Relaxed structures from a DFT study of these cases:
- bis(2,4-dimethylpentadienyl)ruthenium adsorbed on amorphous MoO3 with 4.1 OH per nm² (a model of molybdenum's native oxide)
- the reaction O-H* + Ru(dmpd)2 → O-Ru(dmpd)* + Hdmpd (Ru(dmpd)2 = bis(2,4-dimethylpentadienyl)ruthenium) on amorphous MoO3 with 4.1 OH per nm² (a model of molybdenum's native oxide)
- the reaction Ru(dmpd)2 → C14H21Ru* + H* (by C-H scission; Ru(dmpd)2 = bis(2,4-dimethylpentadienyl)ruthenium) on amorphous MoO3 with 4.1 OH per nm² (a model of molybdenum's native oxide)
- the reaction Ru(dmpd)2 → Ru(dmpd)* + dmpd* (Ru(dmpd)2 = bis(2,4-dimethylpentadienyl)ruthenium) on amorphous MoO3 with 4.1 OH per nm² (a model of molybdenum's native oxide)

They can include metastable forms and reference structures, such as a clean host or a free molecule. Learned potentials proposed many of the starting structures, and made any amorphous part.

A slab (C14H28Mo24O75Ru), relaxed in r2SCAN+rVV10 with the first 43 atoms held:
142
Lattice="13 0 0 -6.5 11.2583 0 0 0 35" pbc="T T F"
O -2.151 4.494 6
O -0.95 9.185 7.228
O 8.567 1.091 7.396
Mo -2.117 4.834 7.626
O -1.539 6.527 7.747
O 6.435 5.624 7.984
O 9.152 5.327 8.115
O -0.499 4.087 8.322
O 10.257 3.019 8.429
O 5.813 8.746 8.506
O 2.169 2.164 8.592
O 3.189 4.625 8.637
Mo -1.074 8.255 8.609
O 0.763 7.199 8.722
Mo 8.963 1.84 8.828
O 2.924 8.847 8.979
O 7.749 3.328 9.081
Mo 7.602 5.463 9.164
O -2.623 8.65 9.317
O 4.824 2.537 9.488
Mo 2.947 3.269 9.6
O 0.022 9.267 9.84
O 9.829 0.616 9.915
O -0.38 1.605 9.936
O 7.693 7.056 9.885
Mo 1.635 8.255 9.87
Mo -0.291 3.282 9.985
O -5.095 9.765 10.029
O 7.378 1.193 10.089
Mo 6.277 8.704 10.109
O -2.503 11.09 10.23
Mo 6.331 2.698 10.397
O 1.331 3.843 10.587
O 6.424 4.612 10.554
O -1.199 6.78 10.633
O 5.244 7.024 10.683
O 5.21 9.742 10.908
Mo -3.538 9.984 10.949
O 9.081 5.018 10.977
O -1.529 3.874 11.064
O 2.178 7.141 11.236
O 3.85 4.557 11.278
O 2.118 9.838 11.312
O 3.049 2.056 11.444
Mo 9.045 0.241 11.628
O 9.112 2.474 11.748
Mo 4.917 5.754 11.878
O -2.687 8.594 11.985
O 5.99 2.437 12.054
Mo -1.451 7.284 12.245
Mo 9.707 4.062 12.268
O -4.099 10.882 12.347
O 7.103 8.257 12.377
O 10.369 0.198 12.645
O 0.183 7.847 12.702
O 7.596 0.519 12.845
O 0.781 2.086 12.91
O 6.152 5.152 13.05
O -2.036 5.766 13.004
O 3.909 6.657 13.109
Mo 2.785 1.68 13.162
Mo 2.016 7.131 13.212
O 11.174 3.135 13.532
O 4.591 0.744 13.603
O 8.727 4.451 13.677
O 1.385 5.73 13.911
Mo 6.325 1.142 13.999
O 3.227 3.095 13.96
Mo 7.062 8.365 14.109
Mo -0.427 2.326 14.199
O -1.811 8.042 14.417
O 2.2 8.342 14.405
O 6.637 2.783 14.638
H -1.746 5.568 14.58
O -4.489 9.135 14.735
O 5.648 9.239 14.684
O 2.12 0.757 14.868
O 12.111 0.836 14.908
Mo 6.716 4.739 14.878
O 7.184 6.72 14.898
H -2.206 10.752 14.92
H 2.891 9.697 14.974
O 6.582 0.131 15.321
O 3.407 10.485 15.293
O 0.274 3.45 15.485
O -1.562 5.365 15.548
H -0.754 4.792 15.581
O 5.289 4.888 15.703
H 8.531 6.821 15.775
O -2.457 10.367 15.791
Mo -2.445 8.374 15.984
O -3.566 6.774 16.193
O 8.021 4.516 16.338
Mo 4.913 10.43 16.33
H 1.973 2.734 16.421
O 10.416 3.022 16.427
Mo -4.374 10.986 16.368
O 6.853 10.557 16.617
C 1.071 3.256 16.723
Mo 9.804 4.624 16.654
H 3.447 4.214 17.027
O -1.194 8.071 17.047
H 10.809 1.493 17.07
C 1.363 4.587 17.326
O 4.651 9.109 17.318
O -3.846 9.213 17.328
O 11.019 0.593 17.43
H 0.451 2.628 17.364
C 2.749 4.949 17.411
O 2.484 0.8 17.604
H 5.261 6.675 17.707
H -4.548 8.677 17.711
H 0.097 6.341 17.802
C 0.287 5.292 17.954
H -0.62 4.701 18.075
H 1.608 7.405 18.083
C 3.282 6.017 18.173
O 9.995 4.916 18.293
H 5.202 5.069 18.459
C 4.755 6.064 18.46
C 2.358 6.959 18.726
H 0.472 1.524 19.192
H -0.84 2.708 19.419
Ru 1.824 4.977 19.423
H 4.93 6.529 19.431
H 2.645 2.173 19.538
H 2.771 7.654 19.451
C 0.01 2.214 19.898
C 2.405 2.987 20.213
C 1.019 3.189 20.448
H -0.393 1.609 20.715
H 3.155 3.167 20.965
H -0.601 4.451 21.037
C 0.483 4.368 21.061
H -0.576 6.787 21.292
C 1.189 5.547 21.419
C 2.619 5.544 21.352
H 3.09 6.52 21.433
H 0.95 7.674 21.422
H 3.18 4.756 21.836
C 0.412 6.787 21.755
H 0.285 6.867 22.839

A slab (C14H28Mo24O75Ru), relaxed in r2SCAN+rVV10 with the first 43 atoms held:
142
Lattice="13 0 0 -6.5 11.2583 0 0 0 35" pbc="T T F"
O -2.15 4.494 6
O -0.95 9.185 7.229
O 8.567 1.091 7.396
Mo -2.117 4.834 7.626
O -1.539 6.527 7.747
O 6.435 5.624 7.984
O 9.152 5.327 8.115
O -0.499 4.086 8.322
O 10.257 3.019 8.43
O 5.812 8.746 8.506
O 2.169 2.164 8.592
O 3.189 4.625 8.637
Mo -1.074 8.255 8.609
O 0.763 7.199 8.722
Mo 8.962 1.84 8.828
O 2.924 8.847 8.979
O 7.749 3.328 9.081
Mo 7.602 5.463 9.164
O -2.623 8.65 9.317
O 4.824 2.537 9.488
Mo 2.947 3.269 9.6
O 0.022 9.267 9.84
O 9.829 0.616 9.915
O -0.38 1.605 9.937
O 7.693 7.056 9.885
Mo 1.635 8.255 9.87
Mo -0.29 3.282 9.985
O -5.095 9.765 10.029
O 7.378 1.193 10.089
Mo 6.277 8.704 10.109
O -2.503 11.09 10.23
Mo 6.331 2.698 10.397
O 1.331 3.843 10.587
O 6.424 4.612 10.554
O -1.199 6.78 10.633
O 5.244 7.024 10.683
O 5.21 9.742 10.908
Mo -3.538 9.984 10.949
O 9.081 5.018 10.977
O -1.529 3.874 11.064
O 2.178 7.141 11.236
O 3.85 4.557 11.278
O 2.118 9.838 11.312
O 3.049 2.056 11.443
Mo 9.044 0.241 11.627
O 9.111 2.473 11.752
Mo 4.917 5.754 11.878
O -2.687 8.594 11.984
O 5.99 2.437 12.055
Mo -1.451 7.283 12.245
Mo 9.707 4.062 12.268
O -4.099 10.882 12.347
O 7.103 8.257 12.377
O 10.368 0.198 12.644
O 0.183 7.847 12.702
O 7.596 0.518 12.844
O 0.78 2.087 12.91
O 6.152 5.153 13.049
O -2.036 5.765 13.004
O 3.909 6.657 13.109
Mo 2.785 1.68 13.161
Mo 2.015 7.132 13.212
O 11.173 3.135 13.532
O 4.591 0.745 13.603
O 8.724 4.447 13.676
O 1.385 5.73 13.912
Mo 6.326 1.141 13.999
O 3.228 3.094 13.96
Mo 7.062 8.365 14.109
Mo -0.428 2.325 14.198
O -1.813 8.042 14.416
O 2.199 8.343 14.404
O 6.641 2.782 14.636
H -1.741 5.568 14.583
O -4.491 9.138 14.734
O 5.646 9.235 14.686
O 2.122 0.756 14.867
O 12.111 0.834 14.905
Mo 6.72 4.739 14.876
O 7.188 6.72 14.898
H -2.203 10.75 14.919
H 2.891 9.698 14.974
O 6.583 0.13 15.321
O 3.408 10.486 15.293
O 0.274 3.447 15.486
H -0.75 4.791 15.583
O -1.557 5.366 15.551
O 5.293 4.886 15.7
H 8.535 6.821 15.774
O -2.455 10.366 15.789
Mo -2.441 8.373 15.986
O -3.563 6.773 16.193
O 8.025 4.515 16.337
Mo 4.913 10.432 16.332
H 1.974 2.733 16.422
O 10.42 3.023 16.427
Mo -4.374 10.982 16.365
O 6.852 10.555 16.615
C 1.07 3.251 16.724
Mo 9.807 4.624 16.656
H 3.442 4.226 17.012
O -1.191 8.069 17.05
H 10.811 1.497 17.068
C 1.358 4.582 17.331
O 4.648 9.113 17.322
O -3.843 9.21 17.328
O 11.021 0.597 17.429
H 0.451 2.621 17.364
C 2.741 4.954 17.406
O 2.487 0.795 17.6
H 5.247 6.687 17.686
H -4.545 8.672 17.71
H 0.082 6.325 17.826
C 0.281 5.276 17.972
H -0.62 4.677 18.096
H 1.589 7.398 18.097
C 3.273 6.023 18.168
O 9.994 4.915 18.295
H 5.199 5.084 18.444
C 4.748 6.077 18.445
C 2.347 6.955 18.732
H 0.506 1.507 19.189
H -0.814 2.677 19.444
Ru 1.835 4.966 19.426
H 4.928 6.546 19.412
H 2.679 2.168 19.519
H 2.761 7.65 19.457
C 0.047 2.187 19.907
C 2.439 2.977 20.2
C 1.054 3.168 20.451
H -0.339 1.572 20.725
H 3.196 3.159 20.945
C 0.517 4.339 21.076
H -0.568 4.414 21.065
C 2.647 5.53 21.348
H -0.559 6.747 21.337
C 1.218 5.521 21.432
H 3.111 6.509 21.428
H 0.961 7.647 21.447
H 3.22 4.744 21.821
C 0.436 6.753 21.784
H 0.325 6.828 22.871

A slab (C7H16Mo24O75Ru), relaxed in r2SCAN+rVV10 with the first 43 atoms held:
123
Lattice="13 0 0 -6.5 11.2583 0 0 0 35" pbc="T T F"
O -2.151 4.494 6
O -0.95 9.185 7.228
O 8.567 1.091 7.396
Mo -2.117 4.834 7.626
O -1.539 6.527 7.747
O 6.435 5.624 7.984
O 9.152 5.327 8.115
O -0.499 4.087 8.322
O 10.257 3.019 8.429
O 5.813 8.746 8.506
O 2.169 2.164 8.592
O 3.189 4.625 8.637
Mo -1.074 8.255 8.609
O 0.763 7.199 8.722
Mo 8.963 1.84 8.828
O 2.924 8.847 8.979
O 7.749 3.328 9.081
Mo 7.602 5.463 9.164
O -2.623 8.65 9.317
O 4.824 2.537 9.488
Mo 2.947 3.269 9.6
O 0.022 9.267 9.84
O 9.829 0.616 9.915
O -0.38 1.605 9.936
O 7.693 7.056 9.885
Mo 1.635 8.255 9.87
Mo -0.291 3.282 9.985
O -5.095 9.765 10.029
O 7.378 1.193 10.089
Mo 6.277 8.704 10.109
O -2.503 11.09 10.23
Mo 6.331 2.698 10.397
O 1.331 3.843 10.587
O 6.424 4.612 10.554
O -1.199 6.78 10.633
O 5.244 7.024 10.683
O 5.21 9.742 10.908
Mo -3.538 9.984 10.949
O 9.081 5.018 10.977
O -1.529 3.874 11.064
O 2.178 7.141 11.236
O 3.85 4.557 11.278
O 2.118 9.838 11.312
O 3.056 2.062 11.454
Mo 9.022 0.247 11.618
O 9.101 2.459 11.709
Mo 4.911 5.759 11.891
O -2.709 8.58 11.974
O 5.981 2.432 12.052
Mo 9.695 4.043 12.269
Mo -1.484 7.246 12.256
O -4.081 10.918 12.338
O 7.1 8.305 12.359
O 10.329 0.185 12.643
O 0.165 7.776 12.73
O 7.573 0.523 12.858
O -2.074 5.732 12.985
O 0.956 2.24 13.116
O 6.114 5.14 13.081
O 3.904 6.671 13.098
Mo 2.858 1.747 13.154
Mo 1.985 7.092 13.219
O 11.129 3.037 13.549
O 4.572 0.73 13.626
O 8.651 4.405 13.621
O 3.475 3.144 13.852
O 1.438 5.646 13.894
Mo 6.327 1.158 14.018
Mo 7.063 8.39 14.092
Mo -0.492 2.168 14.244
O -1.845 8.034 14.402
O 2.17 8.269 14.445
O 12.12 0.511 14.507
O 6.626 2.794 14.653
O -4.519 9.203 14.72
O 5.6 9.151 14.721
H -1.791 5.433 14.835
O 7.242 6.732 14.825
O 2.194 0.827 14.897
Mo 6.777 4.763 14.905
H -2.208 10.778 14.881
H 2.772 9.671 15.049
O 6.586 0.162 15.347
O 3.245 10.486 15.362
H 8.499 6.929 15.731
O 5.398 4.921 15.812
O -1.688 5.261 15.793
O -2.439 10.4 15.761
O -0.171 2.776 15.856
Mo -2.44 8.408 15.978
O -3.651 6.952 16.248
Mo 4.874 10.474 16.201
O 8.135 4.569 16.297
Mo -4.346 11.058 16.367
O -6.049 10.634 16.56
Mo 9.857 4.8 16.883
O -1.186 8.083 17.032
O 11.323 0.735 17.087
O 10.345 3.153 17.262
H 0.415 5.637 17.329
O -3.78 9.331 17.356
O 4.717 9.259 17.357
H 1.741 3.57 17.499
O 2.512 0.855 17.628
H -4.488 8.774 17.696
Ru -0.746 2.403 17.819
C 1.144 3.223 18.336
O -3.069 5.532 18.413
C 0.212 5.568 18.399
H -0.711 6.097 18.617
C 0.183 4.138 18.842
H 1.035 6.073 18.914
H 1.656 2.517 18.97
H 12.128 0.25 19.519
C -0.423 1.238 19.558
C -0.91 3.665 19.621
H 0.629 1.244 19.805
H -1.7 4.396 19.769
H 9.929 1.122 19.908
C -1.292 2.31 19.891
H 9.629 2.863 20.04
C 10.297 2.055 20.335
H 10.268 1.96 21.424

A slab (C7H16Mo24O75Ru), relaxed in r2SCAN+rVV10 with the first 43 atoms held:
123
Lattice="13 0 0 -6.5 11.2583 0 0 0 35" pbc="T T F"
O -2.15 4.494 6
O -0.95 9.185 7.229
O 8.567 1.091 7.396
Mo -2.117 4.834 7.626
O -1.539 6.527 7.747
O 6.435 5.624 7.984
O 9.152 5.327 8.115
O -0.499 4.086 8.322
O 10.257 3.019 8.43
O 5.812 8.746 8.506
O 2.169 2.164 8.592
O 3.189 4.625 8.637
Mo -1.074 8.255 8.609
O 0.763 7.199 8.722
Mo 8.962 1.84 8.828
O 2.924 8.847 8.979
O 7.749 3.328 9.081
Mo 7.602 5.463 9.164
O -2.623 8.65 9.317
O 4.824 2.537 9.488
Mo 2.947 3.269 9.6
O 0.022 9.267 9.84
O 9.829 0.616 9.915
O -0.38 1.605 9.937
O 7.693 7.056 9.885
Mo 1.635 8.255 9.87
Mo -0.29 3.282 9.985
O -5.095 9.765 10.029
O 7.378 1.193 10.089
Mo 6.277 8.704 10.109
O -2.503 11.09 10.23
Mo 6.331 2.698 10.397
O 1.331 3.843 10.587
O 6.424 4.612 10.554
O -1.199 6.78 10.633
O 5.244 7.024 10.683
O 5.21 9.742 10.908
Mo -3.538 9.984 10.949
O 9.081 5.018 10.977
O -1.529 3.874 11.064
O 2.178 7.141 11.236
O 3.85 4.557 11.278
O 2.118 9.838 11.312
O 3.058 2.061 11.453
Mo 9.022 0.247 11.617
O 9.101 2.459 11.709
Mo 4.911 5.759 11.891
O -2.709 8.58 11.974
O 5.98 2.431 12.052
Mo 9.695 4.043 12.268
Mo -1.484 7.245 12.256
O -4.081 10.917 12.338
O 7.099 8.305 12.361
O 10.33 0.185 12.643
O 0.165 7.776 12.731
O 7.573 0.523 12.858
O -2.073 5.732 12.985
O 0.956 2.239 13.111
O 6.113 5.139 13.082
O 3.904 6.672 13.098
Mo 2.858 1.746 13.153
Mo 1.985 7.091 13.219
O 11.13 3.037 13.548
O 4.572 0.729 13.625
O 8.652 4.405 13.621
O 3.474 3.144 13.852
O 1.438 5.644 13.892
Mo 6.327 1.157 14.018
Mo 7.062 8.39 14.093
Mo -0.491 2.167 14.24
O -1.847 8.034 14.404
O 2.17 8.267 14.446
O 12.121 0.51 14.503
O 6.626 2.793 14.653
O -4.521 9.202 14.722
O 5.598 9.151 14.722
H -1.788 5.433 14.841
O 7.239 6.732 14.826
O 2.192 0.827 14.895
Mo 6.774 4.762 14.907
H -2.21 10.778 14.882
H 2.771 9.671 15.047
O 6.585 0.161 15.347
O 3.242 10.488 15.359
H 8.496 6.93 15.735
O 5.397 4.919 15.815
O -1.687 5.266 15.8
O -2.441 10.401 15.762
O -0.166 2.776 15.852
Mo -2.443 8.409 15.98
Mo 4.87 10.477 16.199
O 8.135 4.569 16.297
O -3.653 6.953 16.252
Mo -4.348 11.061 16.367
O -6.051 10.637 16.561
Mo 9.856 4.801 16.887
O -1.189 8.085 17.035
O 11.32 0.74 17.08
O 10.347 3.153 17.262
H 0.38 5.667 17.369
O -3.783 9.335 17.357
O 4.713 9.266 17.359
H 1.731 3.616 17.499
O 2.508 0.861 17.625
H -4.491 8.779 17.698
Ru -0.74 2.406 17.812
C 1.142 3.245 18.333
O -3.074 5.528 18.418
C 0.183 5.576 18.438
H -0.744 6.093 18.67
C 0.17 4.139 18.856
H 1.664 2.532 18.95
H 1.004 6.079 18.958
H 12.174 0.23 19.481
C -0.394 1.224 19.534
C -0.917 3.64 19.63
H 0.658 1.244 19.782
H -1.717 4.36 19.786
H 9.956 1.068 19.871
C -1.281 2.278 19.884
H 9.634 2.801 20.054
C 10.314 1.994 20.324
H 10.288 1.865 21.41

A slab (C14H28Mo24O75Ru), relaxed in r2SCAN+rVV10 with the first 43 atoms held:
142
Lattice="13 0 0 -6.5 11.2583 0 0 0 35" pbc="T T F"
O -2.151 4.494 6
O -0.95 9.185 7.228
O 8.567 1.091 7.396
Mo -2.117 4.834 7.626
O -1.539 6.527 7.747
O 6.435 5.624 7.984
O 9.152 5.327 8.115
O -0.499 4.087 8.322
O 10.257 3.019 8.429
O 5.813 8.746 8.506
O 2.169 2.164 8.592
O 3.189 4.625 8.637
Mo -1.074 8.255 8.609
O 0.763 7.199 8.722
Mo 8.963 1.84 8.828
O 2.924 8.847 8.979
O 7.749 3.328 9.081
Mo 7.602 5.463 9.164
O -2.623 8.65 9.317
O 4.824 2.537 9.488
Mo 2.947 3.269 9.6
O 0.022 9.267 9.84
O 9.829 0.616 9.915
O -0.38 1.605 9.936
O 7.693 7.056 9.885
Mo 1.635 8.255 9.87
Mo -0.291 3.282 9.985
O -5.095 9.765 10.029
O 7.378 1.193 10.089
Mo 6.277 8.704 10.109
O -2.503 11.09 10.23
Mo 6.331 2.698 10.397
O 1.331 3.843 10.587
O 6.424 4.612 10.554
O -1.199 6.78 10.633
O 5.244 7.024 10.683
O 5.21 9.742 10.908
Mo -3.538 9.984 10.949
O 9.081 5.018 10.977
O -1.529 3.874 11.064
O 2.178 7.141 11.236
O 3.85 4.557 11.278
O 2.118 9.838 11.312
O 3.053 2.049 11.422
Mo 9.019 0.247 11.604
O 9.061 2.473 11.705
Mo 4.911 5.767 11.901
O 5.95 2.416 12.047
O -2.724 8.584 11.975
Mo 9.674 4.043 12.287
Mo -1.499 7.238 12.254
O -4.104 10.91 12.337
O 6.984 8.292 12.546
O 10.303 0.205 12.666
O 7.528 0.498 12.79
O 0.156 7.749 12.759
O 0.91 2.176 13.024
O 6.172 5.2 13.025
O -2.13 5.755 12.957
Mo 2.785 1.727 13.106
O 3.913 6.699 13.106
Mo 1.997 7.126 13.226
O 11.078 3.046 13.485
O 4.513 0.695 13.584
O 8.636 4.375 13.689
O 3.414 3.1 13.84
Mo 6.266 1.12 13.927
O 1.493 5.688 13.936
Mo -0.525 2.192 14.199
Mo 7.038 8.308 14.272
O -1.877 8.102 14.426
O 2.202 8.339 14.426
O 12.068 0.544 14.622
O 6.598 2.74 14.608
O -4.533 9.143 14.823
O 2.129 0.819 14.899
H -2.28 10.857 14.878
Mo 6.721 4.678 14.961
O 7.307 6.632 14.96
O 5.621 9.098 15.023
H 2.807 9.635 15.058
O 6.535 0.083 15.233
H 9.748 4.337 15.184
O 5.141 4.89 15.434
O 3.31 10.424 15.434
O -0.145 2.912 15.687
H 8.717 6.782 15.836
O -2.482 10.489 15.774
O 10.307 4.346 15.982
Mo -2.416 8.5 16.006
Mo 4.897 10.569 16.297
O -3.465 6.898 16.388
Mo -4.369 11.155 16.423
O 7.532 4.405 16.567
O -6.083 10.725 16.669
H 11.69 1.762 16.832
H 7.109 1.069 16.949
H 5.514 1.976 16.888
O -1.102 8.264 17.004
O 11.216 0.963 17.138
H 6.202 6.339 17.105
H 8.852 1.53 17.187
H 4.583 7.202 17.262
H 4.554 3.438 17.375
O -3.769 9.419 17.402
O 2.492 1.023 17.613
C 7.84 1.546 17.584
C 5.317 2.716 17.65
Mo 9.872 5.106 17.639
O 4.661 9.571 17.623
C 5.357 6.599 17.715
H -4.471 8.893 17.804
H 7.797 6.92 18.154
Ru 7.216 3.413 18.34
O -1.674 5.587 18.32
O 9.325 3.75 18.603
C 8.418 6.324 18.82
C 7.738 1.431 19.004
C 5.384 2.412 19.034
C 5.245 6.161 18.974
H 3.31 7.074 19.208
H 9.839 1.44 19.386
H -3.885 6.965 19.373
H 3.756 3.719 19.521
C 6.523 1.796 19.641
C 6.242 5.361 19.694
C 7.614 5.501 19.744
C 8.922 1.078 19.847
C 4.052 6.55 19.807
C 4.269 2.852 19.931
H 2.492 11.246 19.903
H 3.538 2.038 19.952
H 3.576 5.685 20.275
H 5.827 4.836 20.55
H 4.365 7.21 20.622
H 6.53 1.789 20.728
H 9.302 4.596 20.757
H 8.844 1.474 20.861
H 4.587 3.054 20.955
C 8.327 5.025 20.982
H 7.735 4.295 21.534
H 8.49 5.891 21.634

A slab (C14H28Mo24O75Ru), relaxed in r2SCAN+rVV10 with the first 43 atoms held:
142
Lattice="13 0 0 -6.5 11.2583 0 0 0 35" pbc="T T F"
O -2.151 4.494 6
O -0.95 9.185 7.228
O 8.567 1.091 7.396
Mo -2.117 4.834 7.626
O -1.539 6.527 7.747
O 6.435 5.624 7.984
O 9.152 5.327 8.115
O -0.499 4.087 8.322
O 10.257 3.019 8.429
O 5.813 8.746 8.506
O 2.169 2.164 8.592
O 3.189 4.625 8.637
Mo -1.074 8.255 8.609
O 0.763 7.199 8.722
Mo 8.963 1.84 8.828
O 2.924 8.847 8.979
O 7.749 3.328 9.081
Mo 7.602 5.463 9.164
O -2.623 8.65 9.317
O 4.824 2.537 9.488
Mo 2.947 3.269 9.6
O 0.022 9.267 9.84
O 9.829 0.616 9.915
O -0.38 1.605 9.936
O 7.693 7.056 9.885
Mo 1.635 8.255 9.87
Mo -0.291 3.282 9.985
O -5.095 9.765 10.029
O 7.378 1.193 10.089
Mo 6.277 8.704 10.109
O -2.503 11.09 10.23
Mo 6.331 2.698 10.397
O 1.331 3.843 10.587
O 6.424 4.612 10.554
O -1.199 6.78 10.633
O 5.244 7.024 10.683
O 5.21 9.742 10.908
Mo -3.538 9.984 10.949
O 9.081 5.018 10.977
O -1.529 3.874 11.064
O 2.178 7.141 11.236
O 3.85 4.557 11.278
O 2.118 9.838 11.312
O 3.053 2.049 11.424
Mo 9.02 0.247 11.606
O 9.064 2.473 11.703
Mo 4.911 5.768 11.9
O 5.953 2.417 12.049
O -2.723 8.585 11.975
Mo 9.674 4.043 12.286
Mo -1.499 7.238 12.254
O -4.103 10.909 12.337
O 6.989 8.289 12.542
O 10.305 0.203 12.666
O 7.533 0.504 12.794
O 0.156 7.749 12.759
O 0.908 2.167 13.029
O 6.177 5.207 13.02
O -2.13 5.754 12.956
Mo 2.786 1.726 13.109
O 3.912 6.699 13.107
Mo 1.997 7.125 13.226
O 11.079 3.045 13.486
O 4.512 0.7 13.588
O 8.634 4.373 13.687
O 3.406 3.103 13.843
Mo 6.268 1.119 13.933
O 1.491 5.686 13.933
Mo -0.527 2.188 14.203
Mo 7.036 8.311 14.268
O -1.88 8.095 14.429
O 2.2 8.337 14.429
O 12.059 0.542 14.63
O 6.598 2.729 14.625
O -4.536 9.147 14.822
O 2.13 0.815 14.904
H -2.277 10.845 14.886
Mo 6.713 4.686 14.951
O 7.299 6.643 14.973
O 5.614 9.103 15.01
H 2.798 9.63 15.06
O 6.533 0.069 15.231
H 9.735 4.302 15.176
O 5.136 4.897 15.427
O 3.3 10.418 15.441
O -0.145 2.909 15.69
H 8.695 6.784 15.836
O -2.482 10.478 15.78
O 10.29 4.319 15.977
Mo -2.422 8.487 16.009
Mo 4.892 10.557 16.295
O -3.479 6.888 16.381
Mo -4.372 11.145 16.422
O 7.562 4.412 16.581
O -6.087 10.717 16.668
H 11.683 1.744 16.844
H 5.531 1.912 16.847
H 7.143 1.028 16.944
O -1.111 8.246 17.01
O 11.21 0.945 17.15
H 8.873 1.507 17.242
H 6.146 6.279 17.15
H 4.563 3.389 17.276
H 4.522 7.127 17.33
O -3.777 9.406 17.403
O 2.49 1.009 17.617
C 7.849 1.513 17.603
C 5.316 2.67 17.585
Mo 9.824 5.085 17.619
O 4.666 9.545 17.613
C 5.312 6.539 17.776
H -4.481 8.88 17.799
H 7.759 6.921 18.154
Ru 7.199 3.378 18.307
O -1.727 5.578 18.303
O 9.284 3.737 18.607
C 8.397 6.341 18.818
C 7.699 1.402 19.022
C 5.348 2.392 18.975
C 5.235 6.123 19.044
H -3.88 6.985 19.331
H 3.29 7.004 19.31
H 3.741 3.741 19.408
H 9.783 1.448 19.474
C 6.465 1.77 19.615
H 3.469 2.069 19.846
C 4.22 2.864 19.839
C 6.264 5.355 19.756
C 7.629 5.537 19.778
C 8.86 1.054 19.897
C 4.057 6.506 19.901
H 2.456 11.222 19.927
H 3.61 5.641 20.396
H 5.878 4.817 20.618
H 6.446 1.784 20.703
H 9.36 4.652 20.737
H 4.378 7.188 20.694
H 8.74 1.421 20.917
H 4.517 3.067 20.868
C 8.383 5.062 20.991
H 7.818 4.317 21.553
H 8.547 5.925 21.645

A slab (C14H28Mo24O75Ru), relaxed in r2SCAN+rVV10 with the first 43 atoms held:
142
Lattice="13 0 0 -6.5 11.2583 0 0 0 35" pbc="T T F"
O -2.15 4.494 6
O -0.95 9.185 7.229
O 8.567 1.091 7.396
Mo -2.117 4.834 7.626
O -1.539 6.527 7.747
O 6.435 5.624 7.984
O 9.152 5.327 8.115
O -0.499 4.086 8.322
O 10.257 3.019 8.43
O 5.812 8.746 8.506
O 2.169 2.164 8.592
O 3.189 4.625 8.637
Mo -1.074 8.255 8.609
O 0.763 7.199 8.722
Mo 8.962 1.84 8.828
O 2.924 8.847 8.979
O 7.749 3.328 9.081
Mo 7.602 5.463 9.164
O -2.623 8.65 9.317
O 4.824 2.537 9.488
Mo 2.947 3.269 9.6
O 0.022 9.267 9.84
O 9.829 0.616 9.915
O -0.38 1.605 9.937
O 7.693 7.056 9.885
Mo 1.635 8.255 9.87
Mo -0.29 3.282 9.985
O -5.095 9.765 10.029
O 7.378 1.193 10.089
Mo 6.277 8.704 10.109
O -2.503 11.09 10.23
Mo 6.331 2.698 10.397
O 1.331 3.843 10.587
O 6.424 4.612 10.554
O -1.199 6.78 10.633
O 5.244 7.024 10.683
O 5.21 9.742 10.908
Mo -3.538 9.984 10.949
O 9.081 5.018 10.977
O -1.529 3.874 11.064
O 2.178 7.141 11.236
O 3.85 4.557 11.278
O 2.118 9.838 11.312
O 3.056 2.049 11.437
Mo 9.026 0.25 11.617
O 9.101 2.455 11.685
Mo 4.888 5.782 11.901
O 5.958 2.415 12.047
O -2.718 8.582 11.986
Mo 9.675 4.041 12.279
Mo -1.503 7.229 12.255
O -4.089 10.911 12.341
O 7.142 8.304 12.452
O 10.323 0.186 12.662
O 0.156 7.759 12.739
O 7.57 0.542 12.855
O 6.151 5.24 13.025
O -2.124 5.737 12.955
Mo 2.818 1.714 13.123
O 0.919 2.133 13.064
O 3.882 6.702 13.107
Mo 1.969 7.114 13.227
O 11.106 2.998 13.517
O 4.554 0.694 13.599
O 8.601 4.344 13.622
O 3.423 3.102 13.85
O 1.451 5.667 13.915
Mo 6.285 1.189 13.969
Mo -0.518 2.14 14.223
Mo 7.212 8.306 14.18
O -1.818 8.042 14.449
O 2.168 8.308 14.449
O 6.449 2.853 14.585
O 12.083 0.503 14.665
O -4.4 9.179 14.76
O 2.197 0.807 14.918
Mo 6.776 4.772 14.939
O 7.503 6.649 14.854
O 5.751 9.053 14.908
H -2.191 10.815 14.903
H 2.835 9.523 15.098
O 6.584 0.252 15.341
O 3.392 10.278 15.483
O 5.283 5.152 15.593
O -0.132 2.899 15.724
O -2.391 10.451 15.798
H 9.078 6.52 15.938
Mo -2.299 8.443 16.048
H -0.475 4.519 16.152
Mo 5.01 10.345 16.286
O 7.709 4.391 16.391
Mo -4.276 11.1 16.413
O -0.999 5.279 16.504
O -3.242 6.855 16.554
O -5.979 10.612 16.638
H 11.897 1.451 17
O -0.946 8.292 17.027
O 11.348 0.686 17.249
H 7.491 1.072 17.327
H 9.23 1.582 17.315
H 5.868 1.913 17.282
O -3.701 9.343 17.392
H 4.979 3.482 17.492
O 4.85 9.208 17.507
O 2.553 0.945 17.634
H -4.438 8.793 17.682
C 8.259 1.676 17.793
C 5.759 2.821 17.861
Mo -1.839 5.143 18.142
Ru 7.697 3.638 18.208
O 9.649 4.299 18.167
H 8.335 6.245 18.181
H 6.526 6.476 18.46
C 7.505 6.246 18.869
H -3.015 7.429 18.888
C 8.301 1.865 19.219
O -0.797 4.296 19.16
C 5.969 2.871 19.263
H 10.43 2.037 19.382
C -2.287 6.819 19.418
H -1.346 7.362 19.541
H 4.582 4.476 19.59
C 7.15 2.357 19.889
C 9.581 1.718 19.985
C 4.98 3.607 20.116
H 9.741 0.662 20.224
C 7.672 6.202 20.221
H 4.135 2.938 20.305
H 5.548 6.454 20.553
C -2.792 6.258 20.679
H 9.571 2.29 20.914
H 7.272 2.597 20.942
C 8.902 6.006 20.969
H 5.394 3.919 21.072
C 6.482 6.443 21.11
H -0.938 5.407 21.343
H 6.601 7.418 21.593
C -1.755 6.015 21.736
H 6.418 5.706 21.912
H 8.724 5.675 21.99
H -1.321 6.967 22.055
H -2.173 5.516 22.609
